Relaxed structures: Cmcm CaSO4(100) on P63mc CdS(10-10)

2 cells of CaSO4(100) on 3 of CdS(10-10), with [001] along [0001]; the film is strained by +0.7% and −3.0% in the plane and +0.4% along its normal. The learned potential PET-MAD placed the film on the substrate, for up to three pairs of terminations. DFT then relaxed up to 6 Å on each side of the interface, with the rest of the substrate held and the rest of the film rigid, and the same atoms of each slab alone.

The interface (24 Ca, 36 Cd, 96 O and 60 S atoms), relaxed in r2SCAN+rVV10:
216
Lattice="0 6.7608 0 -12.4477 0 0 0 0 56" pbc="T T F"
S -10.373 4.019 7.435
S -6.224 4.019 7.435
S -2.075 4.019 7.435
Cd -10.37 6.305 8.187
Cd -6.221 6.305 8.187
Cd -2.071 6.305 8.187
Cd -8.298 3.365 8.676
Cd -4.149 3.365 8.676
Cd 0 3.365 8.676
S -12.446 0.775 8.824
S -8.297 0.775 8.824
S -4.147 0.775 8.824
S -8.298 4.176 11.141
S -4.149 4.176 11.141
S 0 4.176 11.141
Cd -8.298 6.713 11.243
Cd -4.149 6.713 11.243
Cd 0 6.713 11.243
S -10.373 0.842 12.368
S -6.224 0.842 12.368
S -2.075 0.842 12.368
Cd -10.373 3.383 12.368
Cd -6.224 3.383 12.368
Cd -2.075 3.383 12.368
Cd -10.373 0.003 14.763
Cd -6.224 0.003 14.763
Cd -2.075 0.003 14.763
S -10.373 4.223 14.763
S -6.224 4.223 14.763
S -2.075 4.223 14.763
S -8.299 0.842 15.961
S -4.149 0.842 15.961
S 0 0.842 15.961
Cd -8.299 3.383 15.961
Cd -4.149 3.383 15.961
Cd 0 3.383 15.961
Cd -8.299 0.003 18.356
Cd -4.149 0.003 18.356
Cd 0 0.003 18.356
S -8.299 4.223 18.356
S -4.149 4.223 18.356
S 0 4.223 18.356
S -10.373 0.842 19.554
S -6.224 0.842 19.554
S -2.075 0.842 19.554
Cd -10.373 3.383 19.554
Cd -6.224 3.383 19.554
Cd -2.075 3.383 19.554
Cd -10.373 0.003 21.95
Cd -6.224 0.003 21.95
Cd -2.075 0.003 21.95
S -10.373 4.223 21.95
S -6.224 4.223 21.95
S -2.075 4.223 21.95
S -4.165 0.844 23.083
S -12.432 0.869 23.061
Cd -8.291 3.298 23.056
Cd -0.01 3.399 23.125
Cd -4.148 3.382 23.155
S -8.3 0.772 23.271
Cd -12.413 0.048 25.456
S -12.433 4.236 25.547
S -8.254 4.211 25.477
Cd -4.168 6.704 25.459
S -4.211 4.135 25.606
Cd -8.314 0.014 25.835
Cd -10.328 3.053 26.102
Cd -6.303 2.937 26.32
Cd -2.057 3.092 26.392
S -2.079 0.674 26.513
S -6.11 0.588 26.913
S -10.477 0.769 26.887
O -8.324 2.348 28.787
O -2.15 2.698 28.829
O -8.27 5.915 28.81
O -1.987 5.604 28.863
O -6.419 3.593 29.635
O -3.836 0.224 29.728
O -0.312 1.314 29.71
O -10.162 4.683 29.712
S -7.377 2.475 29.891
S -1.149 2.522 29.889
O -0.161 3.627 29.891
O -3.972 4.667 29.923
S -9.211 5.814 29.918
S -2.981 5.779 29.908
Ca -6.112 5.859 29.898
Ca -10.451 2.438 29.983
Ca -12.337 5.872 30.006
O -10.109 0.229 30.058
O -6.487 1.303 30.068
Ca -4.252 2.422 30.059
O -8.157 2.68 31.137
O -1.905 2.459 31.163
O -8.425 5.658 31.167
O -2.251 5.861 31.202
O -11.376 2.465 32.229
O -5.15 2.518 32.241
O -11.479 5.826 32.234
O -5.253 5.862 32.223
O -7.002 0.272 33.437
O -0.775 0.26 33.434
O -9.613 1.303 33.429
O -3.398 1.316 33.417
S -10.518 2.472 33.433
Ca -7.428 2.486 33.422
S -4.289 2.492 33.442
Ca -1.196 2.471 33.445
O -9.621 3.643 33.441
S -12.33 5.845 33.441
Ca -9.185 5.849 33.425
S -6.101 5.861 33.43
Ca -2.977 5.864 33.445
O -3.381 3.654 33.46
O -6.999 4.69 33.456
O -0.785 4.679 33.466
O -11.397 2.477 34.619
O -5.173 2.477 34.619
O -11.441 5.86 34.617
O -5.217 5.86 34.617
O -8.285 2.478 35.735
O -2.061 2.478 35.735
O -8.328 5.859 35.732
O -2.104 5.859 35.732
O -10.116 0.26 36.916
O -3.892 0.26 36.916
O -6.498 1.316 36.918
O -0.274 1.316 36.918
Ca -10.544 2.478 36.921
S -7.409 2.478 36.921
Ca -4.321 2.478 36.921
S -1.185 2.478 36.921
O -6.498 3.64 36.923
O -0.275 3.64 36.923
O -10.115 4.696 36.92
O -3.891 4.696 36.92
Ca -12.293 5.859 36.917
S -9.204 5.858 36.917
Ca -6.069 5.859 36.917
S -2.981 5.858 36.917
O -8.285 2.477 38.105
O -2.061 2.477 38.105
O -8.329 5.86 38.103
O -2.105 5.86 38.103
O -11.397 2.478 39.221
O -5.173 2.478 39.221
O -11.439 5.859 39.219
O -5.216 5.859 39.219
O -7.004 0.26 40.402
O -0.78 0.26 40.402
O -9.61 1.316 40.404
O -3.386 1.316 40.404
S -10.521 2.478 40.407
Ca -7.433 2.478 40.407
S -4.297 2.478 40.407
Ca -1.209 2.478 40.407
O -9.61 3.64 40.409
O -3.386 3.64 40.409
O -7.003 4.696 40.406
O -0.779 4.696 40.406
S -12.316 5.858 40.403
Ca -9.181 5.859 40.403
S -6.093 5.858 40.403
Ca -2.957 5.859 40.403
O -11.397 2.477 41.592
O -5.173 2.477 41.592
O -11.441 5.86 41.589
O -5.217 5.86 41.589
O -8.285 2.478 42.708
O -2.061 2.478 42.708
O -8.328 5.859 42.705
O -2.104 5.859 42.705
O -10.102 0.27 43.89
O -3.878 0.27 43.89
O -6.51 1.309 43.893
O -0.286 1.309 43.893
Ca -10.546 2.48 43.91
S -7.41 2.479 43.892
Ca -4.322 2.48 43.91
S -1.186 2.479 43.892
O -6.512 3.651 43.897
O -0.288 3.651 43.897
O -10.1 4.689 43.894
O -3.876 4.689 43.894
Ca -12.293 5.861 43.904
S -9.203 5.86 43.889
Ca -6.069 5.861 43.904
S -2.979 5.86 43.889
O -8.272 2.477 45.09
O -2.048 2.477 45.09
O -8.341 5.863 45.087
O -2.117 5.863 45.087
O -11.24 2.48 46.185
O -5.016 2.48 46.185
O -11.592 5.863 46.178
O -5.368 5.863 46.178
Ca -7.35 2.481 47.289
Ca -1.126 2.481 47.289
Ca -9.265 5.863 47.287
Ca -3.041 5.863 47.287
O -7.041 0.26 47.533
O -0.817 0.26 47.533
O -9.569 1.323 47.545
O -3.345 1.323 47.545
S -10.501 2.482 47.481
S -4.277 2.482 47.481
O -9.57 3.642 47.541
O -3.347 3.642 47.541
O -7.038 4.701 47.536
O -0.814 4.701 47.536
S -12.333 5.862 47.472
S -6.109 5.862 47.472
O -11.485 2.482 48.549
O -5.261 2.482 48.549
O -11.35 5.863 48.541
O -5.126 5.863 48.541

The strained slab of Cmcm CaSO4(100) alone (24 Ca, 96 O and 24 S atoms), relaxed in r2SCAN+rVV10:
144
Lattice="0 6.7608 0 -12.4477 0 0 0 0 33.6" pbc="T T F"
O -8.37 2.479 6.919
O -2.146 2.479 6.92
O -8.252 5.86 6.918
O -2.028 5.859 6.918
O -10.161 0.259 7.932
O -3.938 0.259 7.931
O -6.461 1.318 7.934
O -0.237 1.319 7.933
O -6.461 3.639 7.933
O -0.237 3.64 7.934
O -10.161 4.699 7.93
O -3.937 4.699 7.931
S -7.391 2.479 7.992
S -1.168 2.479 7.992
S -9.231 5.859 7.99
S -3.007 5.859 7.991
Ca -10.464 2.479 8.166
Ca -4.24 2.479 8.166
Ca -12.382 5.859 8.164
Ca -6.158 5.859 8.164
O -8.136 2.479 9.286
O -1.912 2.478 9.285
O -8.487 5.858 9.284
O -2.263 5.86 9.284
O -11.381 2.478 10.372
O -5.158 2.478 10.372
O -11.465 5.858 10.37
O -5.241 5.858 10.37
O -7.002 0.267 11.57
O -0.778 0.267 11.57
O -9.62 1.307 11.572
O -3.397 1.307 11.572
S -10.521 2.477 11.574
Ca -7.431 2.478 11.557
S -4.297 2.477 11.574
Ca -1.207 2.477 11.557
O -9.622 3.648 11.574
O -3.398 3.648 11.574
O -7.001 4.687 11.57
O -0.777 4.687 11.57
S -12.326 5.858 11.571
Ca -9.192 5.858 11.554
S -6.102 5.858 11.571
Ca -2.968 5.858 11.554
O -11.402 2.476 12.756
O -5.178 2.476 12.756
O -11.445 5.859 12.753
O -5.221 5.859 12.753
O -8.289 2.477 13.872
O -2.066 2.477 13.872
O -8.332 5.857 13.869
O -2.108 5.857 13.869
O -10.121 0.258 15.052
O -3.897 0.258 15.052
O -6.503 1.315 15.055
O -0.279 1.315 15.055
Ca -10.549 2.477 15.057
S -7.413 2.477 15.057
Ca -4.325 2.477 15.057
S -1.19 2.477 15.057
O -6.503 3.639 15.059
O -0.279 3.639 15.059
O -10.119 4.695 15.056
O -3.895 4.695 15.056
Ca -12.297 5.858 15.054
S -9.209 5.857 15.054
Ca -6.073 5.858 15.054
S -2.985 5.857 15.054
O -8.29 2.476 16.242
O -2.066 2.476 16.242
O -8.333 5.859 16.24
O -2.109 5.859 16.24
O -11.401 2.477 17.358
O -5.178 2.477 17.358
O -11.444 5.857 17.355
O -5.22 5.857 17.355
O -7.009 0.258 18.538
O -0.785 0.258 18.538
O -9.615 1.315 18.541
O -3.391 1.315 18.541
S -10.525 2.477 18.544
Ca -7.437 2.477 18.544
S -4.301 2.477 18.544
Ca -1.213 2.477 18.544
O -9.615 3.639 18.546
O -3.391 3.639 18.546
O -7.007 4.695 18.543
O -0.783 4.695 18.543
S -12.321 5.857 18.54
Ca -9.185 5.858 18.54
S -6.097 5.857 18.54
Ca -2.961 5.858 18.54
O -11.402 2.476 19.728
O -5.178 2.476 19.728
O -11.445 5.859 19.726
O -5.221 5.859 19.726
O -8.289 2.477 20.844
O -2.066 2.477 20.844
O -8.332 5.857 20.841
O -2.108 5.857 20.841
O -10.107 0.268 22.026
O -3.883 0.268 22.026
O -6.515 1.308 22.03
O -0.291 1.308 22.03
Ca -10.55 2.478 22.047
S -7.414 2.478 22.029
Ca -4.326 2.478 22.047
S -1.19 2.478 22.029
O -6.516 3.649 22.034
O -0.293 3.649 22.034
O -10.105 4.687 22.031
O -3.881 4.687 22.031
Ca -12.297 5.859 22.041
S -9.208 5.859 22.026
Ca -6.074 5.859 22.041
S -2.984 5.859 22.026
O -8.276 2.476 23.227
O -2.052 2.476 23.227
O -8.345 5.862 23.224
O -2.121 5.862 23.224
O -11.245 2.478 24.322
O -5.021 2.478 24.322
O -11.597 5.862 24.315
O -5.373 5.862 24.315
Ca -7.355 2.48 25.426
Ca -1.131 2.48 25.426
Ca -9.27 5.862 25.424
Ca -3.046 5.862 25.424
S -10.505 2.481 25.617
S -4.282 2.481 25.617
S -12.338 5.861 25.609
S -6.114 5.861 25.609
O -7.046 0.259 25.67
O -0.822 0.259 25.67
O -9.574 1.321 25.681
O -3.35 1.321 25.681
O -9.575 3.641 25.678
O -3.351 3.641 25.678
O -7.043 4.699 25.672
O -0.819 4.699 25.672
O -11.489 2.481 26.685
O -5.265 2.481 26.685
O -11.354 5.862 26.678
O -5.131 5.862 26.678
